Relaxed structures: Ba9In4N

One point defect at a time was put into Ba9In4N: In vacancy; Ba-on-In antisite; Ba vacancy (3-fold site). The perfect cell has 28 atoms. Its lattice was held, and the atoms relaxed.

Ba9In4N (P-1), relaxed in r2SCAN:
{"group": "P-1", "cell": {"a": 5.962, "b": 10.382, "c": 10.382, "alpha": 85.27, "beta": 73.31, "gamma": 73.31}, "sites": [["Ba", "1a", 0, 0, 0], ["Ba", "2i", 0.1162, 0.2461, 0.5223], ["Ba", "2i", 0.3337, 0.2571, 0.0758], ["Ba", "2i", 0.3616, 0.5224, 0.7539], ["Ba", "2i", 0.4091, 0.9241, 0.2571], ["In", "2i", 0.1078, 0.6513, 0.1338], ["In", "2i", 0.2412, 0.8662, 0.6513], ["N", "1d", 0.5, 0, 0]]}

Ba9In4N (P-1), relaxed in PBEsol:
{"group": "P-1", "cell": {"a": 5.846, "b": 10.136, "c": 10.136, "alpha": 85.23, "beta": 73.24, "gamma": 73.24}, "sites": [["Ba", "1a", 0, 0, 0], ["Ba", "2i", 0.1146, 0.5204, 0.2497], ["Ba", "2i", 0.3313, 0.0781, 0.2598], ["Ba", "2i", 0.3644, 0.7501, 0.5204], ["Ba", "2i", 0.4095, 0.2598, 0.922], ["In", "2i", 0.1085, 0.1309, 0.6521], ["In", "2i", 0.2395, 0.6521, 0.8689], ["N", "1d", 0.5, 0, 0]]}

A neutral In vacancy in Ba9In4N (P-1), 28-atom cell, relaxed in r2SCAN:
27
Lattice="-7.0317 -7.0317 -2.981 7.0317 -7.0317 -2.981 0 0 11.924" pbc="T T T"
Ba 1.994 -8.751 -2.966
In -3.667 -8.59 -2.981
Ba -1.265 -11.716 -2.9
Ba -4.705 -5.769 -0.053
In 1.447 -10.685 -0.018
Ba -1.606 -8.9 -0.028
Ba 1.586 -5.094 0.03
In -1.485 -3.36 -0.01
Ba 4.722 -8.417 0.125
N 6.998 -7.021 0.077
Ba -1.24 -11.706 2.857
Ba -6.974 -7.067 2.893
In -3.582 -8.592 2.977
Ba 1.868 -8.647 2.968
In 3.61 -5.568 2.969
Ba -1.971 -5.408 2.96
Ba 1.313 -2.36 2.952
Ba 4.685 -8.402 5.834
Ba 1.63 -5.088 5.942
In 1.454 -10.628 5.973
Ba -1.532 -8.76 5.983
Ba -4.684 -5.694 5.994
In -1.424 -3.471 5.984
N 7.011 -7.02 6.102
Ba 6.973 -7.008 8.892
Ba -2.008 -5.409 8.974
Ba 1.255 -2.248 8.959

A neutral In vacancy in Ba9In4N (P-1), 28-atom cell, relaxed in PBEsol:
27
Lattice="-6.8626 -6.8626 -2.9229 6.8626 -6.8626 -2.9229 0 0 11.6915" pbc="T T T"
Ba 1.92 -8.485 -2.909
In -3.617 -8.381 -2.923
Ba -1.239 -11.396 -2.84
Ba -4.558 -5.619 -0.064
In 1.423 -10.448 -0.025
Ba -1.561 -8.657 -0.029
N 6.827 -6.85 0.048
Ba 1.541 -5.023 0.013
In -1.457 -3.263 -0.009
Ba 4.574 -8.22 0.13
Ba -1.212 -11.392 2.794
Ba -6.799 -6.899 2.849
In -3.518 -8.404 2.921
Ba 1.792 -8.424 2.909
In 3.556 -5.406 2.911
Ba -1.876 -5.305 2.909
Ba 1.276 -2.337 2.891
Ba 4.546 -8.204 5.708
In 1.447 -10.388 5.863
Ba -1.483 -8.526 5.868
Ba -4.541 -5.566 5.887
Ba 1.597 -5.016 5.85
In -1.397 -3.368 5.861
N 6.847 -6.855 5.978
Ba 6.744 -6.814 8.738
Ba -1.915 -5.295 8.79
Ba 1.232 -2.236 8.797

A neutral Ba-on-In antisite in Ba9In4N (P-1), 28-atom cell, relaxed in r2SCAN:
28
Lattice="-7.0317 -7.0317 -2.981 7.0317 -7.0317 -2.981 0 0 11.924" pbc="T T T"
In -3.554 -8.704 -3.203
Ba 1.945 -8.795 -2.972
Ba -1.205 -11.813 -2.488
Ba -4.801 -5.824 -0.189
In 1.363 -10.78 -0.042
Ba -1.73 -8.843 0.024
Ba 1.48 -5.319 0.011
In -1.554 -3.423 0.001
Ba 4.692 -8.442 0.176
Ba -1.178 -11.845 2.493
Ba 1.289 -2.506 2.752
In 3.474 -5.822 2.942
Ba -2.181 -5.359 2.885
Ba 1.754 -8.853 2.957
N 0.032 -0.179 3.159
In -3.354 -8.753 3.308
Ba 4.505 -8.419 5.768
Ba 0.269 -0.375 5.838
Ba -1.022 -7.702 5.949
Ba 1.779 -4.893 5.902
Ba -2.516 -10.922 6.029
In 1.118 -10.668 5.994
In -1.467 -3.695 5.992
Ba -4.753 -5.863 6.094
Ba 6.883 -7.152 8.853
Ba 1.009 -2.377 9.022
Ba -2.16 -5.376 9.055
N -0.119 -0.126 9.081

A neutral Ba-on-In antisite in Ba9In4N (P-1), 28-atom cell, relaxed in PBEsol:
28
Lattice="-6.8626 -6.8626 -2.9229 6.8626 -6.8626 -2.9229 0 0 11.6915" pbc="T T T"
In -3.474 -8.526 -3.168
Ba 1.84 -8.518 -2.915
Ba -1.164 -11.498 -2.448
Ba -4.636 -5.645 -0.173
In 1.375 -10.537 -0.047
Ba -1.672 -8.611 0.01
Ba 1.446 -5.189 -0.002
In -1.546 -3.323 0
Ba 4.547 -8.228 0.135
Ba -1.146 -11.517 2.447
Ba 1.296 -2.459 2.74
Ba -2.028 -5.267 2.841
Ba 1.697 -8.601 2.902
In 3.423 -5.637 2.895
N 0.039 -0.167 3.072
In -3.307 -8.561 3.246
Ba 4.361 -8.198 5.68
Ba 0.239 -0.356 5.734
Ba -1.044 -7.584 5.845
Ba 1.7 -4.844 5.819
Ba -2.489 -10.77 5.899
In 1.106 -10.426 5.877
In -1.476 -3.55 5.865
N 6.741 -6.975 5.984
Ba -4.615 -5.711 5.969
Ba 6.742 -6.979 8.714
Ba 0.972 -2.348 8.832
Ba -2.064 -5.265 8.856

A neutral Ba vacancy (3-fold site) in Ba9In4N (P-1), 28-atom cell, relaxed in r2SCAN:
27
Lattice="-7.0317 -7.0317 -2.981 7.0317 -7.0317 -2.981 0 0 11.924" pbc="T T T"
Ba -1.104 -11.721 -2.96
In -3.84 -8.878 -2.983
Ba 2.005 -8.538 -2.966
Ba 6.947 -7.057 -2.972
Ba -4.505 -5.772 -0.416
N -6.931 -7.01 -0.156
In 1.613 -10.587 -0.053
Ba -1.652 -9.019 -0.044
Ba 1.532 -5.172 0.015
Ba 4.745 -8.22 0.078
In -1.594 -3.318 0.098
Ba 1.867 -8.603 2.938
Ba -1.243 -11.761 3.015
In -3.58 -8.706 2.983
In 3.686 -5.517 2.976
Ba -2.12 -5.433 2.98
Ba -6.829 -6.917 3.09
Ba 1.234 -2.35 3.053
Ba 4.71 -8.454 5.879
In -1.501 -3.342 5.878
In 1.238 -10.505 5.972
Ba -1.747 -8.857 6.033
Ba 1.602 -5.141 5.962
Ba -4.558 -5.747 6.329
Ba 1.166 -2.415 8.894
N 0.036 -0.041 8.914
In 3.689 -5.358 9.007

A neutral Ba vacancy (3-fold site) in Ba9In4N (P-1), 28-atom cell, relaxed in PBEsol:
27
Lattice="-6.8626 -6.8626 -2.9229 6.8626 -6.8626 -2.9229 0 0 11.6915" pbc="T T T"
Ba -1.098 -11.4 -2.902
In -3.75 -8.643 -2.921
Ba 1.904 -8.322 -2.896
Ba 6.8 -6.875 -2.929
Ba -4.378 -5.628 -0.368
N -6.768 -6.843 -0.097
In 1.584 -10.389 -0.041
Ba -1.594 -8.754 -0.04
Ba 1.492 -5.069 0.003
Ba 4.604 -8.035 0.064
In -1.545 -3.222 0.088
Ba -1.219 -11.449 2.934
In -3.528 -8.509 2.929
Ba 1.791 -8.382 2.879
In 3.617 -5.362 2.905
Ba -1.989 -5.32 2.92
Ba -6.688 -6.768 2.976
Ba 1.216 -2.338 2.988
Ba 4.564 -8.244 5.788
Ba 1.568 -5.058 5.848
In -1.461 -3.246 5.778
In 1.215 -10.279 5.854
Ba -1.699 -8.594 5.917
Ba -4.438 -5.607 6.164
Ba 1.125 -2.397 8.72
In 3.635 -5.225 8.819
N 0.032 -0.045 8.77
